Relaxed structures from a DFT study of Cl substituting for Al at the coincidence interface of NiAl(110) with Si-terminated 3C-SiC(111)

They can include metastable forms and reference structures, such as a clean host or a free molecule. Learned potentials proposed many of the starting structures, and made any amorphous part.

A periodic cell (Al63ClNi64), relaxed in r2SCAN:
128
Lattice="11.455 0 0 0 11.455 0 0 0 11.455" pbc="T T T"
Ni 5.734 0.002 0.004
Ni 8.584 0 0.003
Ni 5.734 2.863 0.002
Ni 8.585 2.863 0.002
Ni 0.002 5.735 0.002
Ni 2.864 5.735 0.003
Ni 5.733 5.733 0.004
Ni 8.586 5.734 0.002
Ni 0.002 8.584 0.003
Ni 2.864 8.585 0.002
Ni 5.732 8.587 0.003
Ni 8.586 8.587 0.002
Cl 1.434 1.432 0.94
Al 7.16 1.433 1.443
Al 4.309 4.307 1.439
Al 7.16 4.3 1.434
Al 10.012 4.308 1.437
Al 1.433 7.159 1.443
Al 4.301 7.159 1.434
Al 7.16 7.16 1.436
Al 10.019 7.16 1.434
Al 4.308 10.011 1.439
Al 7.16 10.019 1.434
Al 10.012 10.012 1.438
Al 4.344 1.434 1.465
Al 9.977 1.431 1.462
Al 1.433 4.343 1.463
Al 1.432 9.976 1.464
Ni 2.917 2.917 2.906
Ni 5.744 2.88 2.884
Ni 8.579 2.878 2.882
Ni 11.403 2.917 2.904
Ni 2.878 5.741 2.883
Ni 5.736 5.734 2.871
Ni 8.587 5.733 2.871
Ni 11.44 5.742 2.884
Ni 2.879 8.577 2.884
Ni 5.735 8.584 2.87
Ni 8.586 8.585 2.87
Ni 11.441 8.577 2.883
Ni 2.917 11.405 2.904
Ni 5.741 11.441 2.883
Ni 8.578 11.441 2.883
Ni 11.405 11.402 2.906
Al 1.433 1.433 4.265
Al 4.293 1.433 4.299
Al 7.16 1.432 4.304
Al 10.028 1.432 4.298
Al 1.433 4.292 4.299
Al 4.305 4.303 4.311
Al 7.161 4.304 4.31
Al 10.016 4.304 4.311
Al 1.433 7.159 4.304
Al 4.305 7.159 4.309
Al 7.161 7.16 4.305
Al 10.015 7.16 4.309
Al 1.434 10.027 4.298
Al 4.304 10.015 4.31
Al 7.16 10.015 4.309
Al 10.015 10.016 4.31
Ni 0.001 -0.001 5.741
Ni 2.866 0 5.741
Ni 5.726 0.001 5.73
Ni 8.592 0.002 5.73
Ni -0.001 2.864 5.742
Ni 2.865 2.865 5.741
Ni 5.729 2.862 5.731
Ni 8.593 2.862 5.731
Ni 0.003 5.727 5.731
Ni 2.864 5.726 5.731
Ni 5.731 5.731 5.736
Ni 8.589 5.73 5.737
Ni 0.002 8.593 5.73
Ni 2.863 8.591 5.731
Ni 5.731 8.589 5.736
Ni 8.589 8.589 5.736
Al 1.433 1.432 7.138
Al 4.301 1.432 7.162
Al 7.16 1.432 7.159
Al 10.02 1.431 7.163
Al 1.432 4.3 7.163
Al 4.302 4.3 7.161
Al 7.161 4.298 7.16
Al 10.019 4.301 7.161
Al 1.433 7.16 7.159
Al 4.298 7.16 7.159
Al 7.16 7.16 7.161
Al 10.022 7.16 7.159
Al 1.433 10.02 7.162
Al 4.301 10.019 7.161
Al 7.159 10.021 7.159
Al 10.018 10.019 7.16
Ni 2.875 2.875 8.59
Ni 5.739 2.868 8.585
Ni 8.583 2.868 8.586
Ni 11.444 2.875 8.59
Ni 2.87 5.736 8.585
Ni 5.735 5.733 8.589
Ni 8.586 5.734 8.589
Ni 11.452 5.739 8.584
Ni 2.868 8.581 8.584
Ni 5.735 8.585 8.589
Ni 8.586 8.586 8.589
Ni 11.45 8.583 8.584
Ni 2.876 11.445 8.591
Ni 11.445 11.443 8.589
Ni 5.737 11.451 8.584
Ni 8.58 11.451 8.583
Al 1.432 1.431 9.896
Al 4.317 1.432 10.009
Al 7.16 1.432 10.021
Al 10.002 1.431 10.008
Al 1.433 4.317 10.008
Al 4.312 4.312 10.015
Al 7.16 4.299 10.025
Al 10.008 4.312 10.014
Al 1.433 7.16 10.021
Al 4.299 7.16 10.024
Al 7.159 7.16 10.024
Al 10.021 7.16 10.024
Al 1.432 10.002 10.009
Al 4.312 10.007 10.014
Al 7.159 10.021 10.025
Al 10.007 10.008 10.015
Ni 2.935 2.934 11.416
Ni 11.386 2.935 11.413
Ni 2.933 11.384 11.417
Ni 11.384 11.385 11.413

A periodic cell (Al59C56ClNi60Si56), relaxed in r2SCAN with the first 48 atoms held:
232
Lattice="0 8.0993 0 -14.3177 0 0 -0.8607 0.5559 22.5271" pbc="T T T"
Ni -14.124 4.299 0.047
Ni -2.781 4.528 0.047
Al -9.763 6.338 0.011
Al -7.002 6.496 0.005
Ni -11.021 0.296 0.065
Ni -5.818 0.423 0.099
Ni -11.247 4.211 0.06
Ni -5.642 4.622 0.052
Ni -8.423 0.362 0.175
Si -0.983 2.911 19.941
Si -4.018 3.498 19.939
Si -2.995 0.574 19.981
Si -6.059 1.154 20.046
Si -12.248 2.318 19.992
Si -7.07 4.089 19.998
Si -10.185 4.643 19.998
Si -13.252 5.197 19.985
Si -1.98 5.768 19.963
Si -5.034 6.35 19.972
Si -8.126 6.944 19.963
Si -11.228 7.547 19.997
Si -14.271 8.115 19.969
Si -9.154 1.729 20.083
C -5.705 2.917 20.533
C -12.92 6.954 20.512
C -13.958 1.771 20.632
C -2.678 2.324 20.575
C -11.867 4.051 20.627
C -14.94 4.632 20.563
C -3.672 5.217 20.558
C -6.752 5.821 20.614
C -9.829 6.373 20.64
C -1.64 7.537 20.566
C -7.776 0.564 20.729
C -10.888 1.192 20.685
C -8.787 3.513 20.653
C -4.682 8.102 20.661
Ni -14.864 0.825 22.399
Ni -3.714 1.017 22.411
Al -13.605 2.851 22.443
Al -10.721 2.905 22.385
Al -2.242 3.004 22.447
Ni -9.293 4.966 22.406
Al -13.447 6.874 22.447
Al -7.948 3.015 22.503
Al -5.167 3.062 22.468
Al -2.092 6.977 22.46
Al -5.022 7.127 22.519
Al -1.287 0.369 1.837
Al -12.697 0.322 1.904
Al -4.188 0.415 1.943
Ni -14.188 2.362 1.918
Ni -5.652 2.447 1.934
Ni -2.786 2.42 1.879
Ni -14.111 6.415 1.861
Ni -11.243 6.389 1.93
Ni -2.704 6.462 1.932
Ni -11.276 2.32 1.964
Ni -8.471 2.378 1.971
Al -12.707 4.369 1.972
Al -9.843 4.379 1.984
Al -7.051 4.436 1.988
Al -1.289 4.416 1.951
Al -4.185 4.456 1.986
Ni -8.425 6.447 2.028
Ni -5.606 6.497 2.024
Al -9.847 0.339 2.092
Al -7.041 0.392 2.111
Ni -2.715 0.34 3.896
Ni -14.181 0.378 3.877
Al -1.324 2.376 3.939
Al -1.256 6.444 3.936
Ni -5.578 0.342 4.035
Ni -11.332 0.375 4.008
Al -12.756 2.374 3.963
Al -9.88 2.383 4.026
Al -7.017 2.392 4.038
Al -4.16 2.386 3.98
Ni -14.172 4.395 3.953
Ni -11.312 4.388 3.981
Ni -8.453 4.405 4.005
Ni -5.603 4.424 3.983
Ni -2.722 4.429 3.967
Al -12.738 6.432 3.97
Al -9.897 6.422 4.043
Al -4.145 6.445 3.99
Ni -8.455 0.356 4.117
Al -7.029 6.432 4.06
Al -1.291 0.355 5.927
Al -1.288 4.403 5.944
Al -12.797 0.356 5.976
Al -4.125 0.353 5.987
Ni -14.214 2.393 5.974
Ni -11.352 2.379 6.015
Ni -2.727 2.392 6.04
Al -12.76 4.415 5.987
Al -9.907 4.413 6.028
Al -7.026 4.398 6.05
Al -4.157 4.397 5.972
Ni -14.185 6.416 6.014
Ni -5.578 6.426 6.035
Ni -2.695 6.413 5.989
Al -9.917 0.359 6.056
Al -6.991 0.353 6.074
Ni -8.459 2.364 6.061
Ni -5.554 2.367 6.055
Ni -11.352 6.448 6.069
Ni -8.467 6.454 6.079
Ni -2.695 4.433 7.931
Ni -2.686 0.263 7.954
Ni -14.238 0.406 7.988
Ni -11.394 0.398 8.01
Ni -8.443 0.377 8.046
Al -12.83 2.399 8.001
Ni -14.238 4.385 7.971
Ni -11.388 4.41 8.042
Ni -8.526 4.393 8.016
Ni -5.507 4.385 7.978
Al -4.115 6.399 8.016
Ni -5.517 0.326 8.058
Al -4.115 2.344 8.115
Al -9.946 2.39 8.05
Al -6.992 2.368 8.076
Al -1.359 2.37 8.062
Al -9.923 6.442 8.097
Al -7.005 6.376 8.101
Al -1.246 6.426 8.055
Al -12.799 6.454 8.091
Al -4.054 0.269 10.031
Al -12.82 0.402 10.004
Al -9.957 0.354 10.042
Al -1.311 0.352 10.021
Ni -11.528 2.399 10.022
Al -4.064 4.341 9.974
Al -12.836 4.449 10
Al -10.01 4.436 10.023
Al -1.323 4.38 10.005
Ni -5.416 6.393 10.038
Al -6.986 0.289 10.063
Ni -8.662 2.246 10.078
Ni -14.309 2.445 10.057
Ni -2.616 6.33 10.064
Ni -8.473 6.547 10.081
Ni -5.442 2.171 10.239
Ni -11.377 6.579 10.167
Ni -14.148 6.506 10.322
Cl -7.119 3.907 10.605
Ni -2.718 2.292 10.853
Si -12.184 2.292 12.312
Si -2.042 5.787 12.34
Si -5.09 6.342 12.334
Si -6.062 1.153 12.422
Si -9.13 1.723 12.38
Si -0.922 2.858 12.372
Si -13.279 5.236 12.422
Si -8.162 6.904 12.377
Si -11.194 7.437 12.415
Si -14.253 7.998 12.419
Si -3.008 0.542 12.485
Si -4.074 3.443 12.48
Si -10.178 4.629 12.477
Si -7.132 4.031 12.727
C -7.774 0.556 13.049
C -10.838 1.123 13.02
C -13.895 1.685 13
C -11.9 4.036 13.041
C -0.661 4.615 13.021
C -3.722 5.198 13.042
C -2.663 2.304 13.054
C -5.753 2.876 13.147
C -8.829 3.445 13.139
C -6.776 5.785 13.09
C -9.828 6.35 13.129
C -12.884 6.923 13.126
C -1.651 7.493 13.07
C -4.718 8.075 13.056
Si -10.854 1.137 14.932
Si -13.916 1.712 14.918
Si -11.893 4.035 14.945
Si -0.645 4.614 14.924
Si -3.708 5.198 14.94
Si -7.789 0.565 14.952
Si -2.671 2.304 14.958
Si -5.744 2.871 15.03
Si -8.833 3.448 15.02
Si -6.77 5.791 14.984
Si -9.833 6.356 14.989
Si -12.894 6.924 14.987
Si -1.651 7.499 14.956
Si -4.72 8.078 14.952
C -13.593 3.457 15.547
C -12.552 0.575 15.575
C -1.307 1.149 15.55
C -4.37 1.718 15.585
C -7.453 2.298 15.624
C -10.531 2.876 15.6
C -2.339 4.047 15.551
C -5.403 4.631 15.591
C -8.467 5.202 15.609
C -11.532 5.77 15.6
C -14.604 6.349 15.571
C -3.355 6.934 15.568
C -6.42 7.526 15.587
C -9.486 8.105 15.593
Si -1.315 1.156 17.446
Si -13.591 3.47 17.446
Si -2.335 4.055 17.441
Si -12.564 0.579 17.466
Si -4.378 1.727 17.481
Si -7.448 2.305 17.521
Si -10.523 2.884 17.5
Si -5.398 4.633 17.475
Si -8.466 5.201 17.489
Si -11.538 5.775 17.483
Si -14.603 6.357 17.463
Si -3.351 6.941 17.46
Si -6.418 7.528 17.477
Si -9.493 8.111 17.485
C -3.012 0.582 18.083
C -6.081 1.15 18.13
C -12.23 2.318 18.103
C -0.974 2.898 18.054
C -4.027 3.479 18.054
C -7.1 4.06 18.105
C -10.165 4.628 18.111
C -13.236 5.198 18.078
C -1.985 5.792 18.064
C -5.054 6.381 18.085
C -8.124 6.957 18.094
C -11.187 7.53 18.103
C -14.268 8.116 18.07
C -9.153 1.738 18.163

A periodic cell (Al59C56ClNi60Si56), relaxed in r2SCAN with the first 48 atoms held:
232
Lattice="0 8.0993 0 -14.3177 0 0 -0.8607 0.5559 22.5271" pbc="T T T"
Ni -14.124 4.299 0.047
Ni -2.781 4.528 0.047
Al -9.763 6.338 0.011
Al -7.002 6.496 0.005
Ni -11.021 0.296 0.065
Ni -5.818 0.423 0.099
Ni -11.247 4.211 0.06
Ni -5.642 4.622 0.052
Ni -8.423 0.362 0.175
Si -0.983 2.911 19.941
Si -4.018 3.498 19.939
Si -2.995 0.574 19.981
Si -6.059 1.154 20.046
Si -12.248 2.318 19.992
Si -7.07 4.089 19.998
Si -10.185 4.643 19.998
Si -13.252 5.197 19.985
Si -1.98 5.768 19.963
Si -5.034 6.35 19.972
Si -8.126 6.944 19.963
Si -11.228 7.547 19.997
Si -14.271 8.115 19.969
Si -9.154 1.729 20.083
C -5.705 2.917 20.533
C -12.92 6.954 20.512
C -13.958 1.771 20.632
C -2.678 2.324 20.575
C -11.867 4.051 20.627
C -14.94 4.632 20.563
C -3.672 5.217 20.558
C -6.752 5.821 20.614
C -9.829 6.373 20.64
C -1.64 7.537 20.566
C -7.776 0.564 20.729
C -10.888 1.192 20.685
C -8.787 3.513 20.653
C -4.682 8.102 20.661
Ni -14.864 0.825 22.399
Ni -3.714 1.017 22.411
Al -13.605 2.851 22.443
Al -10.721 2.905 22.385
Al -2.242 3.004 22.447
Ni -9.293 4.966 22.406
Al -13.447 6.874 22.447
Al -7.948 3.015 22.503
Al -5.167 3.062 22.468
Al -2.092 6.977 22.46
Al -5.022 7.127 22.519
Al -1.282 0.368 1.838
Al -12.693 0.322 1.908
Al -4.183 0.414 1.941
Ni -14.184 2.361 1.919
Ni -5.65 2.442 1.936
Ni -2.784 2.419 1.88
Ni -14.107 6.413 1.86
Ni -11.241 6.386 1.926
Ni -2.701 6.461 1.932
Ni -11.269 2.32 1.969
Ni -8.468 2.379 1.97
Al -12.703 4.366 1.973
Al -9.839 4.378 1.983
Al -7.047 4.435 1.988
Al -1.287 4.414 1.951
Al -4.183 4.454 1.984
Ni -8.422 6.45 2.03
Ni -5.601 6.497 2.021
Al -9.846 0.339 2.095
Al -7.039 0.392 2.109
Ni -2.711 0.338 3.897
Ni -14.175 0.378 3.882
Al -1.319 2.371 3.938
Al -1.251 6.44 3.935
Ni -5.569 0.339 4.024
Ni -11.323 0.367 4.022
Al -12.743 2.367 3.967
Al -9.865 2.378 4.035
Al -7.01 2.39 4.042
Al -4.161 2.382 3.986
Ni -14.167 4.387 3.95
Ni -11.296 4.386 3.982
Ni -8.446 4.412 4.003
Ni -5.593 4.426 3.982
Ni -2.722 4.421 3.965
Al -12.737 6.428 3.963
Al -9.888 6.419 4.039
Al -4.136 6.44 3.988
Ni -8.443 0.349 4.117
Al -7.014 6.429 4.052
Al -1.281 0.346 5.928
Al -1.29 4.392 5.937
Al -12.779 0.348 5.989
Al -4.117 0.344 5.982
Ni -14.202 2.382 5.973
Ni -11.324 2.366 6.023
Ni -2.726 2.381 6.036
Al -12.756 4.4 5.971
Al -9.882 4.396 6.046
Al -7.004 4.38 6.035
Al -4.157 4.381 5.979
Ni -14.176 6.407 6.013
Ni -11.352 6.427 6.041
Ni -5.564 6.416 6.037
Ni -2.687 6.402 5.987
Al -6.983 0.345 6.07
Al -9.903 0.35 6.061
Ni -8.438 2.344 6.078
Ni -5.56 2.348 6.082
Ni -8.443 6.433 6.061
Ni -2.677 0.255 7.949
Ni -14.241 4.372 7.947
Ni -2.698 4.418 7.935
Ni -8.445 0.337 8.046
Ni -5.505 0.288 8.045
Ni -14.222 0.399 7.993
Ni -11.348 0.388 8.033
Al -12.811 2.388 7.997
Al -1.349 2.357 8.046
Ni -11.418 4.394 7.97
Ni -8.399 4.394 8.015
Ni -5.53 4.374 8.037
Al -9.91 6.425 8.047
Al -4.095 6.387 8.013
Al -4.103 2.328 8.125
Al -9.897 2.425 8.118
Al -6.98 2.351 8.132
Al -6.994 6.4 8.074
Al -1.234 6.418 8.053
Al -12.778 6.451 8.087
Al -4.062 0.272 10.029
Al -1.316 0.346 10.016
Al -12.822 0.409 10.005
Ni -11.583 2.4 10.041
Al -4.095 4.34 10
Al -6.944 4.389 10.02
Al -1.354 4.363 9.993
Al -12.893 4.45 9.952
Ni -5.435 6.375 10.022
Al -6.963 0.296 10.055
Al -9.904 0.435 10.058
Ni -8.434 2.269 10.146
Ni -14.329 2.438 10.06
Ni -2.609 6.328 10.056
Ni -8.395 6.533 10.095
Ni -5.498 2.213 10.231
Ni -11.371 6.662 10.169
Ni -14.162 6.497 10.33
Cl -10.037 4.794 10.596
Ni -2.745 2.286 10.846
Si -12.19 2.277 12.32
Si -2.053 5.791 12.331
Si -5.118 6.342 12.328
Si -6.082 1.169 12.423
Si -9.128 1.723 12.388
Si -0.932 2.859 12.365
Si -13.295 5.249 12.407
Si -8.14 6.917 12.404
Si -11.21 7.459 12.426
Si -14.267 8.002 12.418
Si -3.024 0.543 12.481
Si -4.093 3.438 12.477
Si -7.142 4.041 12.47
Si -10.183 4.627 12.715
C -10.841 1.127 13.041
C -13.904 1.689 13.004
C -2.671 2.305 13.046
C -11.91 4.04 13.047
C -0.667 4.617 13.015
C -3.736 5.199 13.027
C -4.735 8.078 13.045
C -7.783 0.565 13.069
C -5.777 2.888 13.113
C -8.83 3.452 13.131
C -6.784 5.783 13.091
C -12.895 6.928 13.132
C -1.664 7.497 13.068
C -9.832 6.367 13.151
Si -10.858 1.143 14.945
Si -13.926 1.712 14.92
Si -0.654 4.617 14.92
Si -3.72 5.2 14.929
Si -4.732 8.082 14.944
Si -7.789 0.567 14.964
Si -2.682 2.306 14.951
Si -5.761 2.884 14.995
Si -8.815 3.451 15.019
Si -11.907 4.034 14.971
Si -6.774 5.782 14.966
Si -9.833 6.373 15.018
Si -12.904 6.929 14.991
Si -1.662 7.502 14.954
C -1.316 1.152 15.548
C -13.603 3.459 15.55
C -2.346 4.05 15.544
C -12.558 0.579 15.579
C -4.384 1.726 15.571
C -7.454 2.301 15.624
C -10.529 2.883 15.602
C -5.409 4.631 15.583
C -8.47 5.206 15.612
C -11.538 5.776 15.605
C -14.612 6.352 15.57
C -3.364 6.936 15.562
C -6.426 7.522 15.587
C -9.489 8.115 15.608
Si -1.321 1.157 17.445
Si -2.34 4.057 17.437
Si -12.569 0.581 17.469
Si -4.384 1.73 17.471
Si -7.447 2.308 17.52
Si -10.523 2.887 17.504
Si -13.597 3.471 17.45
Si -5.401 4.633 17.468
Si -8.466 5.202 17.491
Si -11.543 5.778 17.491
Si -14.609 6.359 17.463
Si -3.357 6.942 17.456
Si -6.42 7.527 17.475
Si -9.495 8.115 17.495
C -3.018 0.584 18.079
C -6.084 1.151 18.128
C -12.233 2.32 18.103
C -0.979 2.899 18.053
C -4.03 3.48 18.051
C -7.101 4.061 18.105
C -10.167 4.631 18.112
C -13.24 5.2 18.078
C -1.99 5.794 18.062
C -5.056 6.38 18.084
C -8.126 6.958 18.096
C -11.19 7.533 18.105
C -14.273 8.118 18.07
C -9.153 1.742 18.165

A periodic cell (Al59C56ClNi60Si56), relaxed in r2SCAN with the first 48 atoms held:
232
Lattice="0 8.0993 0 -14.3177 0 0 -0.8607 0.5559 22.5271" pbc="T T T"
Ni -14.124 4.299 0.047
Ni -2.781 4.528 0.047
Al -9.763 6.338 0.011
Al -7.002 6.496 0.005
Ni -11.021 0.296 0.065
Ni -5.818 0.423 0.099
Ni -11.247 4.211 0.06
Ni -5.642 4.622 0.052
Ni -8.423 0.362 0.175
Si -0.983 2.911 19.941
Si -4.018 3.498 19.939
Si -2.995 0.574 19.981
Si -6.059 1.154 20.046
Si -12.248 2.318 19.992
Si -7.07 4.089 19.998
Si -10.185 4.643 19.998
Si -13.252 5.197 19.985
Si -1.98 5.768 19.963
Si -5.034 6.35 19.972
Si -8.126 6.944 19.963
Si -11.228 7.547 19.997
Si -14.271 8.115 19.969
Si -9.154 1.729 20.083
C -5.705 2.917 20.533
C -12.92 6.954 20.512
C -13.958 1.771 20.632
C -2.678 2.324 20.575
C -11.867 4.051 20.627
C -14.94 4.632 20.563
C -3.672 5.217 20.558
C -6.752 5.821 20.614
C -9.829 6.373 20.64
C -1.64 7.537 20.566
C -7.776 0.564 20.729
C -10.888 1.192 20.685
C -8.787 3.513 20.653
C -4.682 8.102 20.661
Ni -14.864 0.825 22.399
Ni -3.714 1.017 22.411
Al -13.605 2.851 22.443
Al -10.721 2.905 22.385
Al -2.242 3.004 22.447
Ni -9.293 4.966 22.406
Al -13.447 6.874 22.447
Al -7.948 3.015 22.503
Al -5.167 3.062 22.468
Al -2.092 6.977 22.46
Al -5.022 7.127 22.519
Al -1.282 0.383 1.84
Al -12.699 0.339 1.913
Al -4.186 0.43 1.937
Ni -14.185 2.377 1.926
Ni -2.783 2.433 1.881
Ni -5.654 2.46 1.935
Ni -14.107 6.427 1.858
Ni -11.246 6.406 1.925
Ni -2.701 6.476 1.926
Ni -11.279 2.335 1.972
Ni -8.48 2.394 1.968
Al -12.705 4.384 1.974
Al -9.848 4.395 1.986
Al -1.287 4.43 1.954
Al -7.057 4.451 1.986
Al -4.186 4.472 1.985
Ni -8.431 6.468 2.026
Ni -5.611 6.513 2.018
Al -9.854 0.36 2.092
Al -7.048 0.413 2.102
Ni -14.18 0.411 3.899
Ni -2.716 0.381 3.892
Al -1.318 2.412 3.946
Al -1.265 6.478 3.927
Ni -11.327 0.408 4.027
Ni -5.588 0.38 4.007
Al -12.748 2.409 3.977
Al -9.879 2.422 4.043
Al -7.025 2.433 4.039
Al -4.176 2.424 3.977
Ni -14.162 4.433 3.958
Ni -11.31 4.43 3.991
Ni -8.46 4.448 4.005
Ni -5.612 4.47 3.979
Ni -2.729 4.457 3.968
Al -12.738 6.468 3.966
Al -9.892 6.458 4.034
Al -7.036 6.468 4.049
Al -4.146 6.48 3.976
Ni -8.458 0.396 4.101
Al -1.296 0.411 5.931
Al -1.297 4.453 5.937
Al -12.79 0.413 5.999
Al -6.999 0.41 6.048
Al -4.143 0.409 5.955
Ni -14.193 2.433 5.988
Ni -11.346 2.422 6.043
Ni -2.75 2.452 6.021
Al -7.029 4.441 6.039
Al -4.185 4.445 5.967
Al -12.753 4.465 6.01
Al -9.892 4.457 6.043
Ni -14.197 6.471 5.986
Ni -11.335 6.504 6.035
Ni -5.584 6.475 6.018
Ni -2.71 6.469 5.981
Al -9.909 0.415 6.06
Ni -8.451 2.408 6.094
Ni -5.577 2.418 6.077
Ni -8.468 6.498 6.073
Ni -2.738 0.359 7.915
Ni -14.281 4.466 7.931
Ni -2.745 4.496 7.91
Ni -8.43 0.419 8.036
Ni -5.528 0.369 8.014
Ni -14.233 0.481 8.011
Ni -11.374 0.463 8.024
Al -1.358 2.453 8
Ni -11.323 4.496 8.014
Ni -5.559 4.451 8.04
Al -12.797 6.528 8.026
Al -4.126 6.469 8.002
Al -1.283 6.509 8.031
Al -6.987 2.432 8.134
Al -4.131 2.414 8.133
Al -12.808 2.53 8.083
Al -9.914 2.469 8.102
Ni -8.46 4.468 8.084
Al -9.92 6.514 8.092
Al -6.996 6.476 8.05
Al -1.442 4.443 9.944
Al -6.975 0.38 10.044
Al -4.139 0.375 10.023
Al -9.884 0.475 10.047
Al -1.454 0.541 9.964
Al -12.798 0.566 10.025
Ni -14.43 2.523 10.046
Al -4.153 4.421 10.008
Al -9.882 4.528 10.048
Al -7.015 4.499 10.042
Ni -5.458 6.454 10.017
Ni -8.385 6.583 10.044
Ni -8.495 2.371 10.133
Ni -11.43 2.474 10.087
Ni -2.691 6.421 10.063
Ni -11.308 6.751 10.136
Ni -14.366 6.865 10.173
Ni -5.563 2.337 10.297
Cl -12.94 5.183 10.605
Ni -2.819 2.374 10.857
Si -12.17 2.25 12.345
Si -0.919 2.839 12.346
Si -2.042 5.797 12.321
Si -5.112 6.34 12.322
Si -6.076 1.154 12.435
Si -9.123 1.717 12.399
Si -8.153 6.876 12.362
Si -11.172 7.435 12.419
Si -14.259 7.974 12.391
Si -3.021 0.543 12.469
Si -4.091 3.441 12.495
Si -7.138 4.003 12.489
Si -10.173 4.587 12.492
Si -13.216 5.156 12.71
C -7.778 0.536 13.045
C -13.896 1.658 13.004
C -2.659 2.302 13.046
C -0.645 4.605 13.014
C -3.725 5.198 13.026
C -4.726 8.072 13.044
C -10.827 1.1 13.052
C -5.765 2.869 13.126
C -8.82 3.43 13.128
C -11.868 3.978 13.129
C -6.776 5.761 13.07
C -9.823 6.324 13.121
C -12.879 6.899 13.137
C -1.658 7.495 13.062
Si -13.919 1.698 14.919
Si -0.65 4.604 14.944
Si -3.715 5.196 14.93
Si -4.725 8.074 14.944
Si -7.784 0.549 14.951
Si -10.84 1.123 14.952
Si -2.676 2.297 14.951
Si -5.756 2.869 15.005
Si -8.811 3.439 15.005
Si -11.864 4 15.009
Si -6.77 5.767 14.954
Si -9.824 6.339 14.987
Si -12.887 6.924 15.004
Si -1.656 7.497 14.95
C -1.31 1.144 15.55
C -2.343 4.042 15.545
C -12.548 0.57 15.583
C -4.375 1.716 15.573
C -7.448 2.284 15.62
C -10.505 2.855 15.625
C -13.593 3.444 15.56
C -5.403 4.621 15.58
C -8.461 5.189 15.605
C -11.525 5.76 15.611
C -14.605 6.346 15.571
C -3.357 6.929 15.562
C -6.419 7.507 15.578
C -9.479 8.087 15.6
Si -1.318 1.151 17.446
Si -2.337 4.052 17.441
Si -12.562 0.576 17.473
Si -4.38 1.723 17.473
Si -7.444 2.297 17.517
Si -10.509 2.874 17.514
Si -13.593 3.463 17.456
Si -5.399 4.627 17.466
Si -8.461 5.194 17.484
Si -11.533 5.771 17.492
Si -14.604 6.354 17.466
Si -3.353 6.937 17.456
Si -6.416 7.519 17.47
Si -9.487 8.101 17.489
C -3.014 0.579 18.081
C -6.079 1.143 18.127
C -12.227 2.314 18.106
C -0.977 2.894 18.055
C -4.027 3.474 18.051
C -7.097 4.053 18.102
C -10.16 4.623 18.114
C -13.235 5.195 18.078
C -1.986 5.789 18.062
C -5.053 6.374 18.082
C -8.121 6.948 18.094
C -11.184 7.527 18.106
C -14.268 8.114 18.071
C -9.145 1.728 18.169
